Relaxed structures from a DFT study of N on O's site next to P on Si's site in SiO2 (P3221)

They can include metastable forms, forms that only their symmetry keeps from distorting, and reference structures, such as a clean host or a free molecule. Many lattices were held, and may come from another functional. Learned potentials proposed many of the starting structures, and made any amorphous part.

A supercell with the defect (1 N, 95 O, 1 P and 47 Si atoms, charge -1, net moment 1 μB), relaxed in HSE06:
144
Lattice="-12.2981 4.2602 0 -2.4596 -12.7805 0 7.3788 4.2602 10.8321" pbc="T T T"
Si -6.024 -10.545 0.022
Si -8.56 -6.279 0.025
Si -6.076 -2.012 0.02
Si -1.176 -2.013 0.003
Si -8.55 2.291 0.022
N -12.053 -5.991 0.508
O -7.085 -6.014 0.639
O -9.547 -1.725 0.645
O -12.002 2.444 0.613
O -4.562 -10.387 0.667
O -2.156 -5.983 0.675
O -4.634 -1.742 0.683
O -7.085 2.531 0.652
O -4.621 -6.784 1.128
O -9.548 -6.76 1.19
O -11.996 -2.479 1.164
O -7.098 -2.502 1.167
O -2.172 -2.481 1.185
O -9.538 1.76 1.185
O -4.617 1.769 1.158
O -2.083 -11.333 1.265
Si -11.086 -6.499 1.714
Si -3.526 -10.9 1.817
Si -6.073 -6.535 1.775
Si -1.149 -6.513 1.817
Si -3.628 -2.264 1.833
Si -8.556 -2.245 1.807
Si -11.007 2.004 1.802
Si -6.072 2.018 1.8
O -11.515 -7.896 2.447
O -6.595 -7.917 2.414
O -4.137 -3.667 2.437
O -9.079 -3.622 2.445
O -6.6 0.634 2.436
O -1.693 -7.88 2.455
O 0.787 -3.637 2.465
O -1.709 0.567 2.515
O -3.487 -9.72 2.942
O -10.946 -5.421 2.95
O 1.318 -1.125 2.945
O -5.989 -5.437 2.956
O -1.078 -5.405 2.987
O -3.581 -1.18 3.025
O -8.477 -1.116 2.96
O -5.996 3.119 2.977
Si -7.513 -8.514 3.598
Si -2.608 -8.548 3.6
Si -10.026 -4.283 3.579
Si -5.062 -4.294 3.603
Si -0.147 -4.259 3.621
Si -7.523 0.009 3.604
Si -10.039 4.295 3.558
Si -2.645 -0.033 3.666
O -6.004 -3.16 4.246
O -10.957 -3.132 4.23
O -8.422 -7.37 4.264
O -3.567 -7.435 4.281
O -1.104 -3.132 4.257
O -3.586 1.113 4.291
O -8.431 1.153 4.28
O 1.322 1.151 4.25
O -9.072 -4.875 4.75
O -6.577 -0.65 4.731
O -9.141 3.654 4.739
O -4.086 3.652 4.735
O -1.657 -9.119 4.774
O -4.121 -4.916 4.756
O 0.786 -4.881 4.783
O -1.739 -0.658 4.85
Si -3.629 -6.297 5.426
Si 1.294 -6.283 5.395
Si -8.534 -6.24 5.407
Si -6.078 -2.028 5.395
Si -8.548 2.321 5.39
Si -3.622 2.269 5.413
Si 1.304 2.27 5.406
Si -1.199 -2.05 5.45
O -9.543 -1.8 6.027
O -4.626 -1.792 6.042
O 2.766 2.491 6.042
O -7.092 2.704 5.976
O -7.092 -5.969 6.074
O -2.18 -6.046 6.085
O 0.262 -1.811 6.08
O -2.169 2.48 6.069
O -7.091 -2.52 6.549
O 0.293 -6.776 6.561
O -4.651 -6.744 6.594
O -2.201 -2.603 6.589
O 2.768 -2.456 6.569
O -4.666 1.831 6.558
O 0.309 1.803 6.59
O -7.076 6.03 6.568
Si -6.143 2.101 7.136
Si -6.101 -6.474 7.247
Si -1.146 -6.519 7.232
Si -8.544 -2.28 7.201
Si -3.644 -2.259 7.237
Si 1.309 -2.258 7.22
Si -1.148 2.024 7.234
Si 3.764 2.002 7.209
O -6.821 0.732 7.601
O -1.653 -7.889 7.903
O -9.063 -3.658 7.852
O 0.841 -3.638 7.904
O 3.249 0.624 7.86
O -1.613 0.651 7.915
O -4.181 4.921 7.875
O -4.223 -3.563 7.969
O 3.806 -5.405 8.339
O -3.504 -1.067 8.292
O -6.037 -5.366 8.412
O -1.036 -5.394 8.381
O 1.351 -1.113 8.355
O -6.04 3.129 8.375
O 3.821 3.12 8.372
O -1.106 3.174 8.367
Si -7.443 -0.037 8.879
Si 2.306 -8.528 9.021
Si -2.592 0.013 9.036
Si 2.329 -0.023 9.017
Si -5.104 4.267 9.027
Si -0.153 4.279 9.045
Si -0.1 -4.268 9.056
Si -5.168 -4.195 9.121
O -6.176 -0.679 9.614
O 1.372 -7.393 9.675
O -1.057 -3.15 9.703
O 1.425 1.108 9.72
O -3.514 1.171 9.663
O -6.067 5.377 9.684
O -1.073 5.425 9.697
O 3.982 -3.262 9.763
O -6.204 -3.143 9.764
O 3.283 -0.724 10.106
O -4.194 -4.865 10.225
O 0.849 -4.896 10.203
O -1.67 -0.642 10.18
O -4.158 3.646 10.176
O 0.772 3.613 10.186
O 5.689 3.621 10.181
Si 3.809 -2.069 10.821
P -6.141 -1.886 10.831
Si -3.621 2.272 10.827
